Relaxed structures: C2/c LiTa3O8(010) on F-43m BeS(100)

1 cell of LiTa3O8(010) on 4 of BeS(100), with [001] along [001]; the film is strained by +3.8% and −3.3% in the plane and −0.3% along its normal. The learned potential PET-MAD placed the film on the substrate, for up to three pairs of terminations. DFT then relaxed up to 6 Å on each side of the interface, with the rest of the substrate held and the rest of the film rigid, and the same atoms of each slab alone.

The interface (32 Be, 8 Li, 64 O, 32 S and 24 Ta atoms), relaxed in r2SCAN+rVV10:
160
Lattice="3.4399 3.4399 0 -6.8798 6.8798 0 0 0 53.76" pbc="T T F"
Be 0 0.002 6.521
Be -3.439 3.442 6.521
S -0.003 1.859 6.685
S 0 5.022 6.686
S -3.442 5.299 6.685
S -3.439 8.462 6.686
Be 1.719 1.719 7.937
Be -1.721 5.159 7.937
Be 1.721 5.157 7.938
Be -1.719 8.596 7.938
S -1.726 3.438 9.162
S 1.726 3.439 9.162
S -5.165 6.878 9.162
S -1.714 6.878 9.162
Be 0 0 10.38
Be -3.44 3.44 10.38
Be 0 3.44 10.371
Be -3.439 6.88 10.371
S 0 1.72 11.575
S -3.44 5.16 11.575
S 0 5.16 11.575
S -3.44 8.6 11.575
Be -1.72 1.72 12.791
Be 1.72 1.72 12.791
Be -5.16 5.16 12.791
Be -1.72 5.16 12.791
S -1.72 3.44 14.007
S 1.72 3.44 14.007
S -5.16 6.88 14.007
S -1.72 6.88 14.007
Be 0 0 15.224
Be -3.44 3.44 15.224
Be 0 3.44 15.224
Be -3.44 6.88 15.224
S 0 1.72 16.44
S -3.44 5.16 16.44
S 0 5.16 16.44
S -3.44 8.6 16.44
Be -1.72 1.72 17.656
Be 1.72 1.72 17.656
Be -5.16 5.16 17.656
Be -1.72 5.16 17.656
S -1.72 3.44 18.872
S 1.72 3.44 18.872
S -5.16 6.88 18.872
S -1.72 6.88 18.872
Be 0.002 0.001 20.085
Be 0 3.44 20.085
Be -3.44 6.88 20.079
Be -0.002 6.879 20.085
S 0.01 1.713 21.29
S -3.428 5.175 21.308
S -0.008 5.167 21.291
S -3.451 8.585 21.308
Be -1.719 1.72 22.516
Be 1.7 1.852 22.505
Be -1.698 5.029 22.505
Be -5.159 5.16 22.48
S -1.794 3.402 23.71
S 1.796 3.478 23.71
S -5.244 6.761 23.814
S -1.634 7 23.814
Be 0.001 3.44 24.692
Be -3.439 6.88 24.744
O 0.161 2.142 25.687
O -0.159 4.739 25.686
O -3.24 5.58 25.756
O -3.637 8.18 25.756
Ta -5.159 5.16 25.859
Li -1.719 1.72 26.071
Ta 1.563 1.79 26.764
Ta -1.561 5.091 26.764
O -5.508 6.626 27.044
O -1.369 7.135 27.044
O -2.151 3.373 27.26
O 2.153 3.508 27.26
O 0.45 1.773 28.414
O -0.447 5.107 28.414
O -3.141 5.408 28.527
O -3.736 8.352 28.527
Ta -3.348 3.425 28.882
Ta 3.351 3.456 28.882
Li 0.002 3.44 29.586
Ta -3.439 6.88 29.733
O -5.37 6.554 29.893
O -1.507 7.204 29.892
O -1.987 3.042 30.093
O 1.99 3.838 30.094
O -3.165 5.559 31.288
O -3.711 8.197 31.29
O 0.215 2.03 31.485
O -0.21 4.848 31.486
Ta -1.719 1.721 31.647
Li -5.161 5.163 31.792
Ta -1.8 5.216 32.512
Ta -5.077 8.548 32.513
O -2.032 3.212 32.858
O 2.035 3.669 32.856
O -5.587 6.79 32.992
O -1.291 6.972 32.991
O -3.01 5.252 34.13
O -3.868 8.511 34.132
O 0.314 1.952 34.261
O -0.313 4.932 34.263
Ta -6.796 6.828 34.61
Ta -0.081 6.936 34.61
Li -3.442 6.883 35.327
Ta 0 3.442 35.474
O -1.932 3.125 35.634
O 1.932 3.752 35.632
O -5.429 6.48 35.831
O -1.448 7.28 35.831
O 0.275 2.119 37.021
O -0.271 4.757 37.023
O -3.225 5.47 37.218
O -3.65 8.288 37.219
Ta -5.159 5.161 37.38
Li -1.721 1.723 37.525
Ta 1.64 1.776 38.245
Ta -1.637 5.108 38.246
O -5.472 6.652 38.591
O -1.405 7.109 38.589
O -2.147 3.35 38.724
O 2.149 3.533 38.724
O 0.43 1.812 39.863
O -0.428 5.071 39.865
O -3.126 5.391 39.994
O -3.753 8.372 39.996
Ta -3.356 3.388 40.343
Ta 3.358 3.496 40.343
Li -0.002 3.443 41.06
Ta -3.44 6.882 41.207
O -5.372 6.565 41.367
O -1.508 7.192 41.365
O -1.989 3.04 41.564
O 1.992 3.841 41.564
O 0.197 1.919 42.839
O -0.192 4.961 42.843
O -3.162 5.59 42.755
O -3.716 8.169 42.755
Ta -1.718 1.72 43.133
Li -5.157 5.16 43.232
Ta -1.733 5.391 43.931
Ta -5.146 8.37 43.929
O -1.712 3.315 44.336
O 1.718 3.565 44.334
O -5.698 6.637 44.402
O -1.184 7.124 44.404
O 0.151 1.709 45.513
O -0.15 5.173 45.515
O -2.898 5.401 45.556
O -3.981 8.358 45.557
Ta -3.427 3.651 46.09
Ta -3.456 10.108 46.087
Ta -0.003 3.439 46.215
Li -3.446 6.875 46.763
O -1.647 3.349 47.091
O 1.643 3.531 47.088
O -5.606 6.545 47.261
O -1.276 7.213 47.264

The strained slab of C2/c LiTa3O8(010) alone (8 Li, 64 O and 24 Ta atoms), relaxed in r2SCAN+rVV10:
96
Lattice="3.4399 3.4399 0 -6.8798 6.8798 0 0 0 35.84" pbc="T T F"
O 0.456 2.062 7.115
O -0.493 4.816 7.059
O -3.533 5.266 7.289
O -3.356 8.518 7.295
Li -1.557 1.77 7.596
Ta -5.16 5.168 8.19
Ta 1.752 1.945 8.283
Ta -1.747 4.954 8.257
O -2.256 3.198 8.797
O 2.274 3.694 8.816
O -5.309 6.915 8.864
O -1.556 6.86 8.851
O 0.553 1.974 9.98
O -0.534 4.913 9.957
O -3.466 5.291 10.025
O -3.403 8.479 10.024
Ta 0.001 0.243 10.444
Ta 0.021 6.638 10.421
Li 0.005 3.448 11.171
Ta -3.428 6.879 11.256
O -5.346 6.686 11.537
O -1.516 7.07 11.523
O -1.994 3.011 11.611
O 2.007 3.867 11.62
O -3.16 5.561 12.803
O -3.705 8.2 12.806
O 0.22 2.033 13.001
O -0.205 4.851 13.001
Ta -1.713 1.724 13.162
Li -5.155 5.166 13.308
Ta -1.795 5.218 14.027
Ta -5.071 8.55 14.028
O -2.026 3.215 14.373
O 2.04 3.671 14.371
O -5.582 6.793 14.507
O -1.285 6.975 14.506
O -3.004 5.255 15.645
O -3.862 8.514 15.648
O 0.32 1.954 15.777
O -0.307 4.935 15.778
Ta -6.79 6.83 16.125
Ta -0.076 6.939 16.125
Li -3.436 6.886 16.842
Ta 0.005 3.444 16.989
O -1.926 3.127 17.149
O 1.938 3.755 17.148
O -5.424 6.482 17.347
O -1.442 7.283 17.346
O 0.28 2.122 18.536
O -0.266 4.76 18.538
O -3.22 5.472 18.734
O -3.645 8.29 18.734
Ta -5.153 5.164 18.895
Li -1.715 1.726 19.041
Ta 1.645 1.778 19.76
Ta -1.632 5.11 19.761
O -5.466 6.655 20.106
O -1.4 7.111 20.104
O -2.142 3.353 20.24
O 2.155 3.535 20.239
O 0.436 1.815 21.378
O -0.422 5.074 21.381
O -3.12 5.394 21.509
O -3.747 8.375 21.512
Ta -3.35 3.391 21.858
Ta 3.364 3.499 21.858
Li 0.004 3.446 22.575
Ta -3.435 6.884 22.722
O -5.366 6.567 22.882
O -1.502 7.195 22.881
O -1.984 3.043 23.08
O 1.998 3.843 23.079
O -3.157 5.593 24.27
O -3.71 8.172 24.27
O 0.203 1.921 24.355
O -0.186 4.964 24.358
Ta -1.713 1.722 24.648
Li -5.151 5.163 24.747
Ta -1.728 5.394 25.446
Ta -5.14 8.373 25.445
O 1.723 3.568 25.849
O -1.706 3.318 25.851
O -5.692 6.64 25.917
O -1.178 7.126 25.92
O 0.157 1.711 27.029
O -0.145 5.175 27.03
O -2.892 5.403 27.071
O -3.976 8.36 27.072
Ta -3.421 3.653 27.605
Ta -3.45 10.11 27.603
Ta 0.003 3.442 27.731
Li -3.44 6.878 28.278
O -1.641 3.351 28.606
O 1.649 3.534 28.603
O -5.6 6.548 28.776
O -1.27 7.215 28.779

The interface (32 Be, 8 Li, 64 O, 32 S and 24 Ta atoms), relaxed in r2SCAN+rVV10:
160
Lattice="3.4399 3.4399 0 -6.8798 6.8798 0 0 0 56" pbc="T T F"
S -0.003 5.164 6.593
S -3.443 8.604 6.593
Be -1.294 5.158 8.017
Be 1.286 5.158 8.018
Be -4.734 8.598 8.017
Be -2.154 8.598 8.018
S -1.725 3.438 9.111
S 1.72 3.438 9.109
S -5.164 6.878 9.111
S -1.72 6.878 9.109
Be -0.002 0.022 10.336
Be -0.002 3.416 10.332
Be -3.442 3.462 10.336
Be -3.442 6.855 10.332
S 0 5.157 11.529
S -3.44 8.597 11.529
S 0 1.721 11.552
S -3.44 5.16 11.552
Be -1.72 1.72 12.749
Be 1.72 1.72 12.749
Be -5.16 5.16 12.749
Be -1.72 5.16 12.749
S -1.72 3.44 13.965
S 1.72 3.44 13.965
S -5.16 6.88 13.965
S -1.72 6.88 13.965
Be 0 0 15.181
Be -3.44 3.44 15.181
Be 0 3.44 15.181
Be -3.44 6.88 15.181
S 0 1.72 16.397
S -3.44 5.16 16.397
S 0 5.16 16.397
S -3.44 8.6 16.397
Be -1.72 1.72 17.614
Be 1.72 1.72 17.614
Be -5.16 5.16 17.614
Be -1.72 5.16 17.614
S -1.72 3.44 18.83
S 1.72 3.44 18.83
S -5.16 6.88 18.83
S -1.72 6.88 18.83
Be 0 0 20.046
Be -3.44 3.44 20.046
Be 0 3.44 20.046
Be -3.44 6.88 20.046
S -3.436 8.599 21.204
S -0.031 1.749 21.262
S -3.414 5.137 21.255
S -0.005 5.16 21.298
Be -1.729 8.518 22.405
Be -5.138 8.616 22.372
Be -1.749 1.773 22.527
Be -1.717 5.174 22.554
S -5.175 6.878 23.525
S 1.788 3.442 23.635
S -1.673 6.895 23.676
S -1.691 3.451 23.928
Be -3.427 6.577 24.5
Be 0.066 0.344 24.71
Be 0.137 3 24.728
Be -2.683 3.597 25.918
S -3.701 5.34 26.001
S 0.325 1.649 26.096
O -2.706 2.805 27.205
O 1.7 3.445 27.95
O -5.681 6.148 27.944
O -1.922 6.677 27.985
Ta -3.819 6.281 28.296
Li -0.051 2.838 28.371
Ta -0.267 6.225 28.789
Ta 3.038 3.041 29.011
O -0.735 4.468 29.253
O -3.453 4.779 29.307
O -4.022 7.876 29.291
O 0.212 1.32 29.571
O -2.381 2.73 30.348
O 1.978 2.951 30.73
O -5.585 6.051 30.737
O -1.646 6.451 30.677
Ta -1.853 4.448 30.983
Ta -5.437 8.068 31.117
Li 1.503 4.584 31.744
Ta -1.919 7.968 31.9
O -3.394 4.767 32.05
O -3.814 7.636 32.095
O -0.483 4.087 32.193
O 0.059 1.473 32.323
O -5.626 5.857 33.46
O -1.641 6.659 33.458
O -2.126 2.508 33.656
O 1.739 3.13 33.655
Ta -0.194 2.821 33.817
Li -3.636 6.263 33.962
Ta -0.276 6.316 34.682
Ta -3.552 9.648 34.683
O 0.12 1.329 35.026
O -0.507 4.312 35.028
O -3.206 4.633 35.161
O -4.063 7.89 35.162
O -5.783 6.171 36.302
O -1.485 6.352 36.3
O -2.228 2.592 36.433
O 1.839 3.051 36.431
Ta -1.997 4.596 36.78
Ta -5.271 7.928 36.78
Li -1.917 7.983 37.497
Ta 1.524 4.542 37.644
O 0.017 1.413 37.802
O -0.407 4.225 37.804
O -3.363 4.941 38.001
O -3.904 7.58 38.001
O -2.186 2.417 39.193
O 1.799 3.219 39.191
O -5.565 5.948 39.389
O -1.701 6.57 39.388
Ta -3.634 6.261 39.55
Li -0.196 2.823 39.695
Ta -0.112 6.208 40.416
Ta -3.715 9.755 40.415
O -3.32 4.769 40.759
O -3.947 7.752 40.761
O 0.234 1.193 40.894
O -0.623 4.45 40.895
O -2.343 2.731 42.035
O 1.955 2.912 42.033
O -5.668 6.032 42.166
O -1.601 6.491 42.164
Ta -1.831 4.488 42.513
Ta -5.436 8.036 42.513
Li 1.523 4.543 43.23
Ta -1.916 7.982 43.377
O -3.423 4.852 43.535
O -3.847 7.665 43.537
O 0.077 1.501 43.734
O -0.465 4.14 43.734
O -5.631 5.83 44.925
O -1.637 6.69 44.925
O -2.107 2.621 45.013
O 1.722 3.019 45.009
Ta -0.194 2.82 45.303
Li -3.632 6.26 45.402
Ta -0.209 6.491 46.101
Ta -3.621 9.47 46.099
O -0.197 1.225 46.504
O -0.187 4.415 46.506
O -3.099 4.784 46.574
O -4.173 7.737 46.572
O -2.066 2.833 47.685
O 1.676 2.809 47.683
O -5.896 6.018 47.727
O -1.373 6.5 47.726
Ta -1.902 4.751 48.26
Ta -5.371 7.768 48.257
Ta 1.522 4.539 48.386
Li -1.921 7.975 48.933
O -0.272 1.192 49.258
O -0.122 4.449 49.261
O -3.191 4.873 49.434
O -4.081 7.645 49.431
